Relaxed structures from a DFT study of Cu on Si's site at the C core of the basal 30° Shockley partial in SiC (P63mc)

They can include metastable forms and reference structures, such as a clean host or a free molecule. Learned potentials proposed many of the starting structures, and made any amorphous part.

The defect in the dipole's cell (C448CuSi447, charge +1, net moment 2 μB), relaxed in r2SCAN:
896
Lattice="19.1785 -20.1684 -0.681 18.2296 20.1684 0.7312 0 0 12.3107" pbc="T T T"
Si 20.815 -2.202 0.134
C 15.361 -0.343 0.067
Si 11.841 0.233 0.076
C 17.269 -17.958 0.187
Si 20.835 -17.332 0.193
C 20.886 -15.442 0.247
C 20.897 -5.355 0.244
Si 19.105 -4.732 0.231
C 19.053 -2.836 0.159
C 24.432 -2.801 0.188
Si 15.486 -2.231 0.196
Si 26.206 -2.143 0.202
C 15.551 -15.436 0.283
Si 19.114 -14.809 0.258
C 19.14 -12.914 0.29
C 24.5 -12.926 0.312
Si 15.586 -12.289 0.326
Si 20.925 -12.29 0.291
C 15.593 -10.407 0.328
C 20.932 -10.399 0.302
Si 17.37 -9.775 0.304
Si 22.713 -9.764 0.322
C 17.365 -7.883 0.287
C 22.706 -7.862 0.317
Si 15.585 -7.268 0.304
Si 20.918 -7.246 0.284
C 15.567 -5.386 0.278
Si 13.786 -4.777 0.331
Si 24.472 -4.7 0.279
C 13.75 -2.895 0.307
C 13.805 -12.905 0.366
C 10.257 -10.393 0.433
C 26.287 -10.403 0.381
Si 12.037 -9.777 0.381
Si 28.07 -9.771 0.445
C 12.034 -7.898 0.365
Si 10.253 -7.293 0.431
Si 26.284 -7.216 0.39
C 10.248 -5.425 0.444
C 26.28 -5.301 0.358
Si 10.248 -2.352 0.4
C 28.067 -7.856 0.472
Si 8.477 -4.792 0.514
Si 29.896 -4.702 0.537
C 31.673 -5.35 0.591
C 8.48 -2.917 0.562
C 29.938 -2.8 0.595
Si 8.65 0.243 0.644
C 3.221 -2.844 0.671
Si 5.001 -2.221 0.66
Si 31.755 -2.194 0.682
C 5.076 -0.326 0.756
C 31.877 -0.297 0.827
Si 3.326 0.313 0.78
Si 35.421 0.321 0.832
Si 30.145 0.347 0.899
C 3.424 2.203 0.872
Si 7.047 2.79 0.938
C 8.842 2.114 0.989
C 30.201 2.242 1.02
Si 33.742 2.846 0.956
C 7.088 4.686 0.993
Si 5.302 5.339 0.962
Si 7.111 7.86 1.037
Si 28.482 2.974 1.141
Si 10.695 5.294 1.112
Si 32.019 5.376 1.068
C 10.688 7.21 1.117
C 12.492 4.674 1.24
C 28.489 4.826 1.164
Si 26.708 5.424 1.243
C 26.707 7.297 1.235
Si 12.471 7.847 1.194
Si 28.486 7.905 1.176
C 12.464 9.751 1.208
Si 24.926 10.4 1.233
C 24.93 12.281 1.232
Si 12.473 12.92 1.243
C 24.999 2.252 1.321
Si 12.516 2.774 1.331
C 17.863 4.722 1.349
C 23.182 4.753 1.323
Si 16.072 5.343 1.313
Si 21.401 5.373 1.34
C 16.05 7.241 1.272
C 21.383 7.264 1.308
Si 17.825 7.874 1.298
Si 23.152 7.898 1.286
C 17.817 9.763 1.289
C 23.149 9.777 1.269
Si 14.248 10.387 1.255
Si 19.596 10.399 1.292
C 14.253 12.289 1.278
C 19.604 12.292 1.302
Si 17.828 12.914 1.308
Si 23.159 12.909 1.276
C 17.853 14.804 1.339
C 23.176 14.792 1.309
Si 16.083 15.437 1.336
Si 21.412 15.431 1.342
Si 25.071 0.355 1.448
C 14.334 2.181 1.409
C 19.703 2.214 1.425
Si 17.91 2.833 1.417
Si 23.22 2.867 1.374
C 16.132 17.334 1.395
Si 17.924 17.963 1.416
C 23.346 -0.298 1.533
Si 19.801 0.319 1.531
C 18.001 19.858 1.493
C 18.051 -0.325 1.564
Si 14.441 0.29 1.596
C 19.93 -17.96 1.718
Si 18.168 -17.329 1.736
C 16.396 -2.85 1.735
C 21.731 -2.824 1.696
Si 18.149 -2.213 1.685
Si 23.499 -2.185 1.692
C 12.663 -0.363 1.712
C 18.214 -15.441 1.791
Si 16.448 -14.805 1.822
Si 21.791 -14.815 1.796
C 21.817 -12.916 1.827
Si 18.252 -12.291 1.835
Si 23.605 -12.294 1.848
C 18.26 -10.403 1.841
Si 20.039 -9.769 1.839
C 20.032 -7.873 1.826
Si 18.249 -7.255 1.819
C 18.227 -5.367 1.783
C 23.582 -5.335 1.82
Si 16.443 -4.744 1.798
Si 21.781 -4.72 1.776
C 27.206 -2.721 1.817
Si 12.831 -2.246 1.83
C 16.47 -12.914 1.855
Si 12.924 -12.275 1.916
C 12.928 -10.401 1.912
C 23.609 -10.396 1.867
Si 14.704 -9.774 1.871
Si 25.393 -9.762 1.911
C 14.697 -7.886 1.852
C 25.388 -7.848 1.918
Si 12.915 -7.275 1.894
Si 23.597 -7.233 1.86
C 12.897 -5.394 1.884
Si 27.191 -4.66 1.902
Si 9.364 -9.777 1.983
C 9.362 -7.904 1.975
Si 7.589 -7.279 2.034
Si 28.966 -7.228 2.028
C 28.976 -5.318 2.045
Si 11.118 -4.774 1.968
C 11.075 -2.857 1.991
C 7.597 -5.405 2.062
Si 5.838 -4.751 2.116
Si 7.661 -2.263 2.141
Si 29.051 -2.164 2.135
Si 32.583 -4.725 2.154
C 5.874 -2.857 2.177
C 32.632 -2.826 2.22
Si 2.35 -2.209 2.22
C 7.809 -0.37 2.227
Si 34.435 -2.203 2.262
C 2.42 -0.314 2.297
Si 0.668 0.318 2.316
Si 6.019 0.288 2.292
C 29.275 -0.294 2.442
C 34.522 -0.307 2.36
Si 32.769 0.329 2.392
Si 27.638 0.55 2.354
C 6.121 2.176 2.445
Si 4.342 2.821 2.429
C 32.846 2.218 2.49
C 4.392 4.714 2.485
Si 9.778 2.727 2.613
Si 31.099 2.865 2.559
C 9.789 4.646 2.618
C 31.125 4.75 2.613
Si 7.999 5.31 2.555
C 8.007 7.223 2.58
Si 9.792 7.849 2.646
C 27.621 2.367 2.707
Si 29.372 5.42 2.694
C 13.374 7.229 2.747
C 29.375 7.294 2.707
C 9.786 9.755 2.673
Si 11.569 10.39 2.738
Si 25.852 2.923 2.826
C 25.827 4.791 2.801
Si 13.393 5.326 2.78
Si 24.051 5.399 2.846
C 18.72 7.254 2.844
C 24.042 7.281 2.822
Si 15.153 7.863 2.8
Si 20.492 7.885 2.844
Si 25.815 7.905 2.781
C 15.144 9.757 2.8
C 20.486 9.77 2.83
C 25.814 9.776 2.765
Si 16.925 10.393 2.825
Si 22.261 10.403 2.813
C 11.569 12.3 2.766
C 16.932 12.29 2.841
C 22.269 12.291 2.817
Si 15.154 12.913 2.827
Si 20.496 12.915 2.842
C 11.603 2.132 2.877
C 22.358 2.229 2.932
Si 15.236 2.821 2.934
Si 20.574 2.847 2.949
C 15.19 4.711 2.853
C 20.527 4.735 2.89
Si 18.742 5.36 2.882
C 15.179 14.807 2.859
C 20.518 14.802 2.874
Si 18.751 15.435 2.889
C 18.796 17.33 2.946
C 26.063 -0.247 3.008
C 17.037 2.204 2.967
C 15.407 -0.337 3.121
C 20.705 -0.313 3.092
Si 17.149 0.309 3.081
Si 22.45 0.337 3.05
C 19.053 -2.835 3.239
Si 20.815 -2.201 3.214
C 17.27 -17.958 3.266
Si 20.835 -17.333 3.269
C 20.886 -15.442 3.324
Si 19.114 -14.809 3.335
C 20.897 -5.354 3.323
Si 19.105 -4.73 3.31
C 24.45 -2.788 3.264
Si 15.494 -2.225 3.262
Si 26.235 -2.125 3.283
Si 11.792 0.252 3.298
C 15.552 -15.436 3.361
C 13.806 -12.905 3.444
C 19.14 -12.914 3.368
C 24.498 -12.923 3.389
Si 15.586 -12.288 3.402
Si 20.925 -12.29 3.368
C 15.593 -10.406 3.403
C 20.932 -10.399 3.38
Si 17.37 -9.773 3.381
Si 22.713 -9.764 3.4
C 12.034 -7.897 3.444
C 17.363 -7.881 3.363
C 22.706 -7.862 3.395
Si 15.584 -7.264 3.381
Si 20.918 -7.246 3.363
C 15.566 -5.379 3.353
C 26.283 -5.3 3.433
Si 13.786 -4.762 3.398
Si 24.479 -4.694 3.355
C 13.748 -2.873 3.351
C 10.256 -10.392 3.513
C 26.287 -10.403 3.458
Si 12.037 -9.776 3.459
Si 28.07 -9.77 3.522
C 28.067 -7.856 3.549
Si 10.253 -7.29 3.5
Si 26.285 -7.215 3.466
C 10.249 -5.421 3.513
Si 8.478 -4.792 3.601
Si 29.896 -4.707 3.618
Si 10.232 -2.32 3.625
C 31.673 -5.352 3.669
C 8.476 -2.919 3.666
C 3.221 -2.844 3.744
C 29.937 -2.806 3.683
Si 5 -2.221 3.732
Si 31.753 -2.192 3.766
C 5.08 -0.326 3.805
Si 3.328 0.312 3.84
C 31.866 -0.296 3.923
Si 8.593 0.262 3.858
Si 35.425 0.32 3.912
C 3.425 2.203 3.947
Si 30.123 0.355 3.979
Si 7.034 2.804 4.02
Si 33.744 2.846 4.034
Si 5.298 5.344 4.04
C 8.809 2.14 4.08
C 30.21 2.239 4.104
C 7.08 4.697 4.071
Si 32.021 5.376 4.145
Si 7.11 7.86 4.114
C 10.22 -0.506 4.17
Si 28.488 2.935 4.219
C 28.486 4.801 4.248
Si 10.699 5.3 4.185
C 10.69 7.214 4.192
C 12.503 4.693 4.31
Si 26.711 5.417 4.32
C 26.709 7.293 4.313
Si 12.473 7.853 4.271
Si 28.486 7.907 4.255
C 12.465 9.754 4.285
C 23.149 9.776 4.347
Si 14.249 10.388 4.333
Si 24.926 10.4 4.311
C 24.929 12.281 4.311
Si 12.473 12.919 4.32
C 25.001 2.264 4.396
Si 12.538 2.801 4.399
Si 23.219 2.869 4.449
C 17.865 4.725 4.427
C 23.182 4.754 4.4
Si 16.075 5.35 4.391
Si 21.401 5.374 4.417
C 16.052 7.246 4.351
C 21.383 7.265 4.385
Si 17.827 7.876 4.376
Si 23.152 7.898 4.363
C 17.818 9.765 4.367
Si 19.596 10.399 4.37
C 14.254 12.29 4.355
C 19.604 12.292 4.38
Si 17.828 12.914 4.386
Si 23.159 12.909 4.353
C 17.854 14.804 4.418
C 23.175 14.792 4.384
Si 16.083 15.436 4.414
Si 21.411 15.431 4.418
Si 25.117 0.381 4.506
C 14.359 2.194 4.478
C 19.706 2.215 4.503
Si 17.915 2.836 4.496
C 16.133 17.333 4.474
Si 17.925 17.963 4.495
C 18.053 -0.32 4.646
C 23.378 -0.29 4.603
Si 19.802 0.32 4.612
C 18.004 19.858 4.575
C 12.853 -0.363 4.739
Si 14.542 0.299 4.651
C 19.934 -17.961 4.796
Si 18.17 -17.33 4.814
C 16.388 -2.843 4.814
C 21.738 -2.819 4.772
Si 18.146 -2.209 4.764
Si 23.508 -2.179 4.765
C 18.215 -15.441 4.869
Si 16.448 -14.805 4.9
Si 21.788 -14.811 4.873
C 16.47 -12.913 4.933
C 21.816 -12.914 4.905
Si 18.252 -12.29 4.912
Si 23.605 -12.294 4.927
C 18.259 -10.402 4.919
C 23.609 -10.396 4.945
Si 14.708 -9.777 4.948
Si 20.038 -9.769 4.916
C 14.706 -7.895 4.93
C 20.03 -7.872 4.903
Si 18.246 -7.253 4.897
Si 23.598 -7.232 4.936
C 18.224 -5.364 4.861
C 23.584 -5.334 4.894
Si 16.438 -4.738 4.876
Si 21.784 -4.718 4.853
C 27.198 -2.732 4.9
Si 12.878 -2.254 4.896
Si 12.925 -12.274 4.994
C 12.928 -10.399 4.99
Si 25.393 -9.761 4.988
C 25.388 -7.847 4.995
Si 12.931 -7.285 4.971
C 12.93 -5.417 4.959
Si 11.157 -4.834 5.037
Si 27.189 -4.666 4.98
C 11.172 -3.004 5.049
Si 9.365 -9.77 5.061
C 9.366 -7.891 5.054
Si 7.589 -7.276 5.113
Si 28.966 -7.23 5.106
C 7.593 -5.404 5.141
C 28.974 -5.323 5.124
Si 5.831 -4.754 5.194
Si 32.585 -4.727 5.231
Si 7.607 -2.249 5.218
Si 29.025 -2.167 5.208
C 5.848 -2.868 5.255
C 32.636 -2.829 5.297
Si 2.358 -2.209 5.299
Si 34.436 -2.204 5.34
C 7.619 -0.355 5.316
C 2.44 -0.313 5.377
C 34.526 -0.308 5.438
Si 0.678 0.317 5.395
Si 5.932 0.305 5.379
C 29.169 -0.269 5.487
Si 32.778 0.331 5.463
C 6.097 2.191 5.522
Si 4.331 2.833 5.508
C 32.85 2.219 5.569
Si 31.106 2.868 5.634
C 4.386 4.722 5.563
Si 8.001 5.313 5.63
Si 9.798 2.746 5.672
C 9.794 4.658 5.691
C 31.127 4.751 5.69
C 8.006 7.225 5.658
Si 9.792 7.85 5.723
C 27.595 2.359 5.783
Si 29.374 5.421 5.765
C 13.375 7.236 5.825
C 29.376 7.293 5.782
C 9.787 9.756 5.751
C 25.816 9.779 5.842
Si 11.57 10.39 5.816
C 11.57 12.3 5.844
C 10.257 -0.502 5.91
C 11.638 2.166 5.918
Si 25.829 2.932 5.908
C 15.191 4.719 5.931
C 25.823 4.795 5.881
Si 13.395 5.335 5.858
Si 24.048 5.402 5.924
C 18.72 7.255 5.922
C 24.042 7.283 5.9
Si 15.154 7.866 5.879
Si 20.492 7.885 5.922
Si 25.816 7.906 5.858
C 15.144 9.759 5.878
C 20.486 9.771 5.908
Si 16.926 10.393 5.903
Si 22.262 10.404 5.891
C 16.932 12.291 5.919
C 22.269 12.293 5.896
Si 15.154 12.913 5.905
Si 20.497 12.916 5.92
C 15.179 14.806 5.937
Si 27.614 0.55 6
C 17.041 2.209 6.046
C 22.36 2.23 6.009
Si 15.24 2.831 6.012
Si 20.574 2.848 6.028
C 20.527 4.736 5.968
Si 18.743 5.361 5.961
C 20.52 14.803 5.953
Si 18.752 15.436 5.967
C 18.8 17.331 6.025
C 25.99 -0.277 6.097
Si 22.458 0.338 6.122
C 15.422 -0.324 6.219
C 20.713 -0.311 6.168
Si 11.887 0.286 6.194
Si 17.159 0.315 6.173
C 17.27 -17.958 6.344
Si 20.836 -17.333 6.349
C 19.055 -2.833 6.315
C 24.439 -2.797 6.344
Si 20.818 -2.2 6.29
C 15.552 -15.436 6.439
C 20.886 -15.442 6.403
Si 19.114 -14.809 6.414
C 19.14 -12.914 6.446
Si 20.925 -12.29 6.446
C 17.362 -7.879 6.442
Si 20.918 -7.245 6.44
C 15.562 -5.373 6.433
C 20.898 -5.353 6.399
Si 19.106 -4.729 6.387
Si 24.474 -4.7 6.434
C 13.745 -2.849 6.449
Si 15.496 -2.212 6.351
Si 26.219 -2.156 6.367
C 13.806 -12.905 6.521
C 24.499 -12.925 6.467
Si 15.586 -12.288 6.481
C 15.592 -10.404 6.483
C 20.932 -10.398 6.458
C 26.287 -10.402 6.536
Si 12.037 -9.773 6.537
Si 17.369 -9.772 6.459
Si 22.714 -9.763 6.477
C 12.033 -7.892 6.52
C 22.706 -7.861 6.472
Si 15.582 -7.259 6.459
Si 26.285 -7.217 6.544
C 26.281 -5.302 6.512
Si 13.782 -4.746 6.481
Si 10.259 -2.3 6.517
C 10.257 -10.392 6.589
Si 28.071 -9.771 6.601
C 28.067 -7.856 6.628
Si 10.255 -7.28 6.586
C 10.254 -5.406 6.597
C 31.672 -5.351 6.747
Si 8.484 -4.778 6.666
Si 29.895 -4.706 6.692
C 8.496 -2.899 6.711
C 29.935 -2.801 6.75
C 3.225 -2.843 6.828
Si 5.007 -2.219 6.818
Si 31.754 -2.197 6.838
Si 8.681 0.256 6.76
C 5.085 -0.325 6.918
Si 3.332 0.313 6.939
C 31.87 -0.299 6.983
Si 35.423 0.321 6.99
Si 30.147 0.358 7.047
C 3.426 2.203 7.029
C 8.837 2.126 7.128
Si 7.045 2.793 7.085
Si 33.744 2.846 7.113
C 7.085 4.69 7.145
Si 5.301 5.34 7.116
C 30.206 2.244 7.176
Si 32.021 5.376 7.224
Si 7.11 7.862 7.191
Si 28.492 2.969 7.299
C 28.486 4.817 7.32
Si 10.696 5.302 7.264
C 10.688 7.216 7.271
Si 28.487 7.906 7.332
C 12.5 4.702 7.384
Si 26.707 5.423 7.4
C 16.051 7.246 7.431
C 26.708 7.296 7.391
Si 12.472 7.851 7.351
Si 23.152 7.899 7.441
C 12.465 9.753 7.364
C 17.818 9.765 7.445
C 23.149 9.777 7.425
Si 14.249 10.388 7.411
Si 19.596 10.399 7.448
Si 24.926 10.401 7.389
C 14.253 12.29 7.433
C 24.93 12.282 7.389
Si 12.473 12.919 7.398
Si 23.16 12.911 7.433
C 24.993 2.258 7.478
Si 12.524 2.806 7.46
Si 23.213 2.871 7.53
C 17.864 4.726 7.507
C 23.18 4.754 7.479
Si 16.074 5.349 7.472
Si 21.399 5.375 7.496
C 21.383 7.265 7.464
Si 17.826 7.876 7.455
C 19.604 12.293 7.458
Si 17.828 12.914 7.464
C 17.853 14.804 7.495
C 23.177 14.794 7.467
Si 16.083 15.436 7.492
Si 21.413 15.432 7.498
Si 25.069 0.369 7.612
C 14.349 2.208 7.552
C 19.705 2.216 7.581
Si 17.914 2.838 7.576
C 16.132 17.333 7.553
Si 17.925 17.963 7.573
C 18.06 -0.321 7.727
C 23.352 -0.297 7.69
Si 14.48 0.32 7.72
Si 19.805 0.321 7.691
C 18.002 19.858 7.651
Si 18.15 -2.21 7.842
Si 23.502 -2.186 7.849
C 12.745 -0.305 7.771
C 19.931 -17.96 7.874
Si 18.169 -17.329 7.892
C 18.215 -15.44 7.947
C 18.227 -5.365 7.938
Si 21.782 -4.72 7.932
C 16.396 -2.847 7.891
C 21.733 -2.822 7.852
Si 16.448 -14.805 7.978
Si 21.792 -14.815 7.951
C 16.471 -12.914 8.01
C 21.818 -12.916 7.982
Si 18.253 -12.29 7.99
Si 23.605 -12.293 8.004
C 18.26 -10.402 7.996
C 23.609 -10.396 8.022
Si 14.703 -9.771 8.025
Si 20.039 -9.768 7.994
C 14.694 -7.881 8.007
C 20.031 -7.872 7.98
Si 12.913 -7.264 8.046
Si 18.248 -7.253 7.974
Si 23.597 -7.233 8.015
C 12.894 -5.377 8.033
C 23.583 -5.334 7.975
Si 16.442 -4.739 7.952
C 27.201 -2.73 7.978
Si 12.834 -2.186 7.993
Si 12.925 -12.275 8.071
C 12.927 -10.399 8.066
Si 9.364 -9.773 8.136
Si 25.393 -9.762 8.066
C 9.363 -7.898 8.127
C 25.388 -7.848 8.073
Si 11.119 -4.743 8.12
Si 27.189 -4.668 8.059
C 11.075 -2.798 8.14
Si 7.591 -7.272 8.188
Si 28.966 -7.229 8.185
C 7.604 -5.394 8.216
C 28.975 -5.319 8.201
Si 5.844 -4.745 8.272
Si 32.582 -4.725 8.31
C 5.89 -2.85 8.333
Si 7.684 -2.25 8.294
Si 29.038 -2.177 8.285
C 32.63 -2.825 8.376
Si 2.352 -2.208 8.376
Si 34.433 -2.203 8.418
C 7.866 -0.358 8.382
Si 6.043 0.291 8.447
C 2.422 -0.313 8.453
C 34.516 -0.307 8.516
Si 0.669 0.319 8.472
Si 32.763 0.331 8.548
C 29.228 -0.287 8.564
Si 27.609 0.549 8.644
C 6.129 2.178 8.598
C 32.845 2.219 8.646
Si 4.345 2.821 8.584
C 4.394 4.714 8.64
Si 9.765 2.732 8.737
Si 31.1 2.867 8.718
Si 7.994 5.315 8.707
C 8.004 7.226 8.735
C 9.782 4.657 8.767
C 31.125 4.75 8.768
Si 9.791 7.848 8.802
C 9.786 9.755 8.83
C 27.607 2.358 8.856
Si 13.389 5.322 8.939
Si 29.371 5.419 8.85
C 13.373 7.227 8.906
C 29.375 7.292 8.861
Si 25.816 7.906 8.936
C 25.815 9.777 8.919
Si 11.569 10.389 8.895
C 11.569 12.299 8.922
C 11.578 2.202 8.953
Si 25.834 2.928 8.989
C 15.187 4.712 9.012
C 20.525 4.736 9.047
C 25.825 4.792 8.957
Si 18.741 5.361 9.04
Si 24.048 5.401 9.003
C 18.72 7.255 9.001
C 24.042 7.283 8.978
Si 15.152 7.863 8.958
Si 20.491 7.885 9
C 15.143 9.757 8.957
C 20.486 9.771 8.985
Si 16.924 10.393 8.981
Si 22.261 10.404 8.968
C 16.931 12.29 8.997
C 22.268 12.292 8.973
Si 15.153 12.913 8.983
Si 20.496 12.915 8.998
C 15.178 14.807 9.015
C 20.518 14.802 9.03
Si 18.751 15.435 9.044
C 17.032 2.204 9.123
C 22.354 2.23 9.088
Si 15.23 2.822 9.088
Si 20.57 2.849 9.107
C 18.797 17.33 9.102
C 20.7 -0.313 9.249
C 26.047 -0.255 9.173
Si 17.142 0.309 9.241
Si 22.442 0.337 9.208
C 15.397 -0.338 9.272
C 17.269 -17.958 9.421
Si 20.837 -17.333 9.425
C 19.052 -2.835 9.396
C 24.447 -2.79 9.422
Si 15.49 -2.226 9.416
Si 20.813 -2.201 9.37
Si 26.232 -2.14 9.449
Cu 11.722 0.2 9.428
C 15.552 -15.435 9.516
C 20.887 -15.443 9.48
Si 19.114 -14.809 9.491
C 19.141 -12.914 9.523
C 24.497 -12.922 9.545
Si 20.925 -12.29 9.523
C 20.932 -10.399 9.535
Si 17.37 -9.773 9.536
C 17.363 -7.881 9.518
C 22.706 -7.862 9.55
Si 15.584 -7.263 9.536
Si 20.918 -7.246 9.518
C 15.565 -5.379 9.506
C 20.897 -5.354 9.478
Si 13.785 -4.761 9.547
Si 19.104 -4.731 9.465
Si 24.477 -4.696 9.512
C 13.743 -2.873 9.504
C 13.806 -12.905 9.598
Si 15.586 -12.288 9.557
C 15.593 -10.405 9.557
C 26.287 -10.403 9.614
Si 12.037 -9.775 9.612
Si 22.713 -9.765 9.555
C 12.034 -7.894 9.596
Si 10.254 -7.287 9.65
Si 26.284 -7.217 9.622
C 26.282 -5.303 9.59
C 10.256 -10.391 9.666
Si 28.07 -9.771 9.679
C 28.067 -7.856 9.705
C 10.252 -5.416 9.662
C 31.671 -5.349 9.825
Si 8.485 -4.783 9.757
Si 29.893 -4.703 9.774
C 8.493 -2.902 9.828
C 29.929 -2.796 9.836
Si 10.261 -2.301 9.81
C 3.225 -2.843 9.898
Si 5.007 -2.219 9.885
Si 31.746 -2.191 9.92
C 5.09 -0.324 9.956
Si 3.333 0.313 9.993
Si 8.621 0.296 10.034
C 31.844 -0.293 10.071
Si 35.423 0.321 10.066
C 3.429 2.203 10.103
Si 30.098 0.364 10.153
C 8.817 2.158 10.231
Si 7.035 2.81 10.175
Si 33.743 2.847 10.19
C 7.08 4.7 10.226
Si 5.297 5.345 10.196
C 30.2 2.244 10.257
Si 10.694 5.289 10.339
Si 32.021 5.377 10.301
C 10.688 7.207 10.348
Si 7.109 7.86 10.27
Si 28.476 2.935 10.391
C 28.482 4.801 10.398
Si 12.47 7.847 10.429
Si 28.486 7.908 10.409
C 12.464 9.751 10.442
Si 12.511 2.738 10.535
C 12.49 4.661 10.459
Si 26.708 5.42 10.478
C 16.05 7.242 10.509
C 21.383 7.265 10.541
C 26.708 7.295 10.468
Si 17.825 7.874 10.533
Si 23.151 7.899 10.519
C 17.817 9.764 10.523
C 23.15 9.777 10.502
Si 14.247 10.387 10.489
Si 19.595 10.399 10.526
Si 24.926 10.402 10.465
C 14.252 12.29 10.511
C 19.603 12.292 10.535
C 24.93 12.283 10.463
Si 12.472 12.92 10.476
Si 17.828 12.914 10.541
Si 23.16 12.911 10.507
C 23.177 14.795 10.537
C 10.209 -0.522 10.559
C 14.335 2.169 10.625
C 24.993 2.261 10.552
Si 23.215 2.869 10.606
C 17.861 4.722 10.585
C 23.18 4.754 10.556
Si 16.071 5.344 10.55
Si 21.4 5.375 10.573
C 17.853 14.804 10.573
Si 16.083 15.436 10.569
Si 21.413 15.433 10.573
C 16.133 17.333 10.629
Si 17.925 17.963 10.65
C 23.358 -0.291 10.75
Si 25.095 0.373 10.677
C 19.7 2.214 10.66
Si 17.907 2.833 10.654
C 18.002 19.858 10.728
C 18.037 -0.324 10.805
Si 14.478 0.277 10.772
Si 19.791 0.318 10.769
C 21.734 -2.822 10.927
Si 18.141 -2.213 10.92
Si 23.501 -2.179 10.922
C 19.933 -17.961 10.951
Si 18.169 -17.33 10.969
C 18.215 -15.441 11.024
Si 21.789 -14.811 11.029
C 18.224 -5.366 11.016
C 23.583 -5.336 11.05
Si 16.437 -4.742 11.031
Si 21.783 -4.719 11.009
C 16.383 -2.847 10.97
C 12.808 -0.475 10.984
Si 16.448 -14.805 11.055
C 16.47 -12.913 11.088
C 21.816 -12.914 11.061
Si 12.924 -12.274 11.148
Si 18.252 -12.291 11.067
Si 23.605 -12.294 11.082
C 12.928 -10.399 11.143
C 18.259 -10.403 11.073
C 23.609 -10.396 11.101
Si 14.708 -9.78 11.103
Si 20.038 -9.769 11.071
Si 25.393 -9.762 11.144
C 14.707 -7.898 11.084
C 20.03 -7.873 11.058
Si 12.932 -7.292 11.124
Si 18.247 -7.255 11.052
Si 23.597 -7.233 11.092
C 12.93 -5.426 11.112
Si 27.188 -4.666 11.138
C 27.195 -2.734 11.056
Si 12.872 -2.322 11.073
Si 9.366 -9.771 11.214
C 9.366 -7.892 11.205
C 25.388 -7.848 11.151
Si 11.152 -4.856 11.196
C 11.165 -3.034 11.225
Si 7.59 -7.277 11.265
Si 28.966 -7.229 11.262
C 7.593 -5.404 11.292
C 28.974 -5.321 11.279
Si 5.832 -4.754 11.349
Si 32.584 -4.726 11.386
C 5.85 -2.866 11.41
C 32.634 -2.827 11.45
Si 7.61 -2.248 11.377
Si 29.02 -2.153 11.371
Si 2.358 -2.209 11.452
Si 34.434 -2.203 11.493
C 2.439 -0.313 11.527
C 7.624 -0.35 11.476
Si 0.677 0.317 11.547
Si 5.932 0.308 11.531
C 34.521 -0.307 11.588
Si 32.77 0.332 11.617
C 29.153 -0.261 11.654
C 6.102 2.192 11.679
C 32.846 2.22 11.722
Si 4.333 2.833 11.664
C 4.387 4.722 11.719
Si 9.798 2.737 11.837
Si 31.099 2.867 11.793
C 31.125 4.751 11.844
Si 8.001 5.31 11.787
C 8.007 7.222 11.814
C 27.588 2.371 11.933
C 9.794 4.65 11.851
Si 29.372 5.422 11.92
C 29.376 7.295 11.935
Si 9.792 7.846 11.879
C 9.787 9.754 11.907
C 25.82 4.798 12.035
Si 13.384 5.307 12.014
C 13.37 7.217 11.981
Si 15.15 7.859 12.034
Si 25.816 7.907 12.013
C 15.141 9.755 12.034
C 25.816 9.779 11.996
Si 11.569 10.389 11.972
Si 22.262 10.404 12.046
C 11.569 12.299 12
C 22.27 12.293 12.049
C 11.626 2.124 12.091
Si 25.833 2.933 12.061
C 15.182 4.7 12.087
C 20.527 4.735 12.123
Si 18.742 5.359 12.116
Si 24.047 5.403 12.08
C 18.721 7.253 12.077
C 24.041 7.285 12.055
Si 20.492 7.885 12.077
C 20.486 9.77 12.063
Si 16.924 10.391 12.059
C 16.931 12.289 12.074
Si 15.153 12.913 12.06
Si 20.496 12.916 12.075
C 15.179 14.806 12.092
C 20.52 14.803 12.107
Si 18.752 15.436 12.121
C 10.212 -0.553 12.169
C 25.948 -0.286 12.214
C 17.024 2.2 12.202
C 22.358 2.229 12.166
Si 15.219 2.807 12.167
Si 20.573 2.847 12.183
C 18.8 17.331 12.179
C 20.706 -0.314 12.321
Si 17.125 0.306 12.325
Si 22.451 0.335 12.276
Si 27.587 0.554 12.292
